Relaxed structures from a DFT study of the aqueous cleavage of the Si-O bond of SiH3-OH by HF; 3 further explicit waters

They can include metastable forms and fragments. Learned potentials proposed many of the starting structures.

The reactants' complex (1 F, 11 H, 4 O and 1 Si atoms, singlet), relaxed in B3LYP-D4 in a continuum of water:
17
pbc="F F F"
Si 1.804 1.9 1.312
O 0.897 0.924 0.331
F -2.804 -0.88 -0.696
O -1.625 1.531 -0.213
O 1.22 -1.719 -0.232
O -1.156 -2.596 -1.027
H 1.997 3.241 0.703
H 1.163 2.072 2.641
H 3.114 1.228 1.471
H 1.134 -0.762 0.006
H -1.703 2.072 -1.015
H -0.05 1.175 0.119
H -2.087 0.69 -0.425
H 1.508 -2.158 0.583
H -1.071 -2.825 -1.967
H -2.094 -1.615 -0.853
H -0.249 -2.277 -0.736

The products' complex (1 F, 11 H, 4 O and 1 Si atoms, singlet), relaxed in B3LYP-D4 in a continuum of water:
17
pbc="F F F"
Si 1.925 -0.373 -1.359
O -1.376 0.83 2.33
F 3.579 -0.202 -1.515
O -0.429 -0.538 -1.115
O -1.251 1.945 -0.19
O -1.034 -1.663 1.242
H 1.707 0.237 -0.035
H 1.456 0.392 -2.53
H 1.79 -1.839 -1.436
H -0.633 1.139 2.87
H -1.3 1.327 1.478
H -0.671 -1.05 -0.292
H -0.267 -2.11 1.634
H -0.961 1.118 -0.638
H -0.528 2.575 -0.332
H -0.883 -0.977 -1.852
H -1.122 -0.811 1.741

An intermediate (1 F, 11 H, 4 O and 1 Si atoms, singlet), relaxed in B3LYP-D4 in a continuum of water:
17
pbc="F F F"
Si 0.18 -1.65 1.632
O -0.278 0.072 1.061
F 0.639 -3.298 2.085
O 1.583 1.263 -0.357
O -1.716 0.147 -1.136
O 0.147 1.224 -2.388
H -1.22 -1.9 2.08
H 1.15 -1.092 2.616
H 0.588 -1.912 0.225
H -0.632 0.633 1.768
H -2.493 0.719 -1.031
H 1.76 2.158 -0.024
H 0.911 0.852 0.278
H -1.259 0.12 -0.234
H -0.706 0.765 -1.944
H 0.837 1.287 -1.578
H 0.511 0.614 -3.054

An intermediate (1 F, 11 H, 4 O and 1 Si atoms, singlet), relaxed in B3LYP-D4 in a continuum of water:
17
pbc="F F F"
Si 0.359 -1.766 1.706
O -0.345 0.411 1.12
F 0.825 -3.326 2.083
O 1.509 1.64 -0.372
O -1.986 0.105 -1.096
O 0.091 1.053 -2.642
H -1.029 -1.768 2.203
H 1.338 -0.992 2.492
H 0.546 -1.768 0.244
H -0.613 0.96 1.873
H -2.746 0.706 -1.071
H 0.381 0.914 0.652
H 2.356 1.168 -0.357
H -1.526 0.234 -0.234
H -0.699 0.685 -2.174
H 1.104 1.423 -1.251
H 0.434 0.32 -3.175
